Relaxed structures: Fr2Bi3

In Fr2Bi3, every Bi atom was replaced by P, As or Sb. Each began in the structure of Fr2Bi3, and the atoms and the lattice relaxed within its symmetry.

Fr2Sb3 (Fmmm), held on the lattice of Fr2Bi3, relaxed in PBEsol (VASP):
{"group": "Fmmm", "cell": {"a": 8.927, "b": 12.601, "c": 16.173}, "sites": [["Fr", "8f", 0.25, 0.25, 0.25], ["Fr", "8h", 0, 0.2291, 0.5], ["Sb", "8i", 0, 0, 0.3294], ["Sb", "16n", 0.2243, 0, 0.0866]]}
